Relaxed structures from a DFT study of N on O's site in amorphous Ga-Zn oxide (Ga:Zn = 1:5)

They can include metastable forms and reference structures, such as a clean host or a free molecule. Learned potentials proposed many of the starting structures, and made any amorphous part.

A periodic cell (Ga12O78Zn60), relaxed in r2SCAN:
150
Lattice="12.244 0 0 0 12.244 0 0 0 12.244" pbc="T T T"
Zn 10.969 1.672 0.039
Ga 3.847 8.339 0.227
Ga 0.995 3.574 0.278
O 10.229 9.988 0.275
O 4.992 12.218 0.259
Zn 7.684 2.387 0.371
Ga 8.703 9.037 0.618
O 0.893 5.356 0.69
O 0.009 0.32 0.814
Zn 5.861 10.557 0.767
O 9.477 2.423 1.066
Zn 5.823 4.353 1.168
Zn 2.764 5.852 1.163
Zn 11.467 6.281 1.277
O 9.68 5.608 1.466
O 5.162 8.899 1.527
Zn 11.158 11.183 1.653
O 3.115 1.372 1.835
O 4.057 4.661 1.83
O 0.281 9.784 1.783
O 0.551 2.793 1.855
O 2.711 7.709 1.915
Zn 2.192 9.785 1.873
Ga 1.211 1.061 1.967
O 6.327 2.475 1.986
O 9.362 11.95 2.01
Zn 5.16 0.837 2.055
O 8.103 8.991 2.407
O 6.463 5.929 2.479
Ga 9.43 1.473 2.611
Zn 6.49 7.84 2.565
Zn 3.405 3.061 2.821
Zn 8.399 5.543 2.836
O 6.016 11.421 2.817
O 12.101 6.901 3.034
Zn 8.008 10.996 3.033
Zn 11.898 8.859 3.341
Zn 4.873 9.824 3.323
Zn 4.895 5.363 3.523
Zn 1.848 7.124 3.523
O 3.093 10.466 3.474
O 1.045 0.352 3.633
Zn 0.086 3.452 3.643
O 10.775 2.053 3.717
O 8.097 1.502 3.911
Ga 6.741 2.813 3.923
O 1.986 3.756 3.977
O 4.974 3.48 4.158
Zn 8.963 8.553 4.17
O 10.438 9.713 4.158
O 7.941 4.224 4.287
Zn 2.733 0.054 4.403
Zn 10.81 6.349 4.358
O 8.862 6.696 4.417
O 5.958 8.592 4.436
O 4.425 0.9 4.615
O 3.431 6.242 4.563
Zn 11.916 0.909 4.822
Zn 9.625 3.295 4.823
O 11.145 4.509 4.773
O 1.079 8.473 4.8
Zn 5.981 11.983 4.824
O 7.835 11.256 4.982
Zn 2.412 9.804 5.175
Ga 2.622 4.747 5.333
Zn 7.63 5.64 5.646
Zn 4.762 7.492 5.574
Zn 8.874 0.551 5.664
Ga 4.649 2.223 5.934
Zn 6.953 9.66 5.932
O 6.492 2.37 5.967
Zn 10.18 10.328 6.013
O 10.746 12.185 6.027
O 0.287 2.215 6.169
O 2.068 11.459 6.217
O 11.283 6.878 6.271
O 3.573 8.789 6.321
Ga 0.257 8.232 6.417
O 9.331 2.37 6.502
O 3.615 3.667 6.538
O 5.849 6.136 6.512
O 8.72 9.032 6.486
O 5.541 10.907 6.484
Zn 11.664 4.811 6.624
O 1.38 5.061 6.682
Zn 1.694 2.923 7.144
O 11.819 9.827 7.074
Zn 0.3 11.735 7.086
Zn 9.663 7.423 7.201
Zn 3.711 11.298 7.261
Ga 7.685 2.447 7.383
O 8.474 5.936 7.398
O 4.389 1.008 7.471
Zn 11.061 1.995 7.488
Zn 4.614 5.096 7.64
Zn 6.118 12.184 7.844
O 7.841 0.695 7.923
O 1.177 7.972 8.041
Ga 3.004 8.507 8.02
O 10.941 3.934 8.187
Zn 6.857 6.791 8.179
Zn 1.726 6.052 8.295
O 3.592 6.815 8.43
O 12.027 0.611 8.617
Zn 8.614 9.476 8.691
O 7.532 3.532 8.803
Zn 9.106 4.665 8.771
O 2.102 2.629 8.929
O 6.908 8.664 8.879
O 3.405 10.063 8.913
O 10.191 8.094 8.994
Zn 11.836 9.104 8.958
O 9.594 10.97 9.044
Zn 3.717 1.54 9.205
O 4.402 4.503 9.436
Zn 8.701 0.365 9.626
Zn 5.331 9.725 9.65
O 5.809 11.543 9.631
O 1.096 5.284 9.911
O 6.439 6.078 9.933
Zn 11.233 11.54 9.931
Zn 0.91 1.47 9.982
Zn 11.608 4.309 9.989
Zn 6.16 3.941 10.173
Zn 2.7 4.034 10.154
Zn 4.497 6.45 10.204
O 0.35 10.171 10.376
O 9.894 5.218 10.497
O 2.505 0.435 10.552
O 5.004 2.064 10.595
Zn 2.309 10.757 10.608
Zn 10.185 7.168 10.671
Zn 6.952 7.759 10.791
Ga 5.901 0.508 10.978
O 10.167 0.469 11.008
O 5.112 8.399 11.038
O 12.15 2.826 11.173
O 7.633 0.915 11.347
Zn 1.181 6.602 11.331
O 3.136 6.748 11.635
O 11.765 7.443 11.819
O 8.536 7.509 11.824
O 2.665 3.251 11.899
Zn 3.439 1.445 12.016
O 7.085 4.165 11.99
Zn 8.716 5.267 12.085
Zn 12.068 9.349 12.115
O 2.731 9.789 12.236
O 7.54 10.306 12.168
Zn 8.917 11.721 12.167
